Relaxed structures: Pm-3m CuAu3(111) on P-6m2 WC(11-20)

1 cell of CuAu3(111) on 2 of WC(11-20), with [1-10] along [0001]; the film is strained by +2.7% and +0.2% in the plane and −1.4% along its normal. The learned potential PET-MAD placed the film on the substrate, for up to three pairs of terminations. DFT then relaxed up to 6 Å on each side of the interface, with the rest of the substrate held and the rest of the film rigid, and the same atoms of each slab alone.

The interface (15 Au, 16 C, 5 Cu and 16 W atoms), relaxed in r2SCAN+rVV10:
52
Lattice="-5.6658 0 0 -2.8329 -5.0315 0 0 0 34.56" pbc="T T F"
C -7.081 -4.07 6.646
C -4.248 -4.07 6.646
W -5.666 -2.609 6.614
W -2.833 -2.609 6.614
W -5.665 -5.025 7.911
W -2.832 -5.025 7.911
C -4.25 -1.667 7.942
C -1.417 -1.667 7.942
C -7.084 -4.196 9.412
C -4.251 -4.196 9.412
W -5.666 -2.506 9.412
W -2.833 -2.506 9.412
C -4.252 -1.681 10.861
C -1.419 -1.681 10.861
W -5.665 0 10.856
W -2.832 0 10.856
C -7.083 -4.189 12.306
C -4.25 -4.189 12.306
W -5.667 -2.514 12.316
W -2.834 -2.515 12.314
W -5.667 -5.024 13.753
W -2.834 -5.026 13.757
C -4.253 -1.673 13.761
C -1.415 -1.673 13.761
C -7.077 -4.179 15.223
C -4.257 -4.178 15.222
W -5.667 -2.502 15.232
W -2.834 -2.51 15.218
C -4.227 -1.569 16.549
C -1.444 -1.569 16.549
W -5.669 -0.025 16.615
W -2.836 -0.019 16.626
Cu -2.831 -2.46 17.911
Au -5.679 -2.074 18.578
Au -7.067 -4.491 18.921
Au -4.271 -4.483 18.921
Au -4.251 -1.384 20.988
Au -1.428 -1.372 21.001
Cu -5.677 -3.804 21.145
Au -2.841 -3.894 21.181
Au -7.106 -2.98 23.34
Au -4.273 -2.98 23.34
Cu -5.689 -0.464 23.34
Au -2.856 -0.464 23.34
Au -7.114 -4.641 25.599
Au -4.266 -4.646 25.6
Au -5.689 -2.108 25.597
Cu -2.865 -2.12 25.623
Cu -5.688 -3.776 27.75
Au -2.86 -3.743 27.919
Au -4.248 -1.272 27.926
Au -1.454 -1.281 27.926

The strained slab of Pm-3m CuAu3(111) alone (15 Au and 5 Cu atoms), relaxed in r2SCAN+rVV10:
20
Lattice="-5.6658 0 0 -2.8329 -5.0315 0 0 0 22.4" pbc="T T F"
Au -7.086 -4.639 6.653
Au -4.3 -4.639 6.65
Au -5.691 -2.182 6.659
Cu -2.86 -2.14 6.82
Cu -5.686 -3.788 8.936
Au -4.278 -1.27 8.949
Au -2.855 -3.802 8.951
Au -1.428 -1.268 8.954
Au -7.109 -2.933 11.199
Au -4.277 -2.933 11.199
Cu -5.693 -0.418 11.199
Au -2.86 -0.418 11.199
Au -7.118 -4.594 13.458
Au -4.27 -4.599 13.459
Au -5.693 -2.062 13.456
Cu -2.869 -2.074 13.482
Cu -5.692 -3.729 15.609
Au -2.864 -3.696 15.778
Au -4.252 -1.225 15.785
Au -1.458 -1.234 15.786
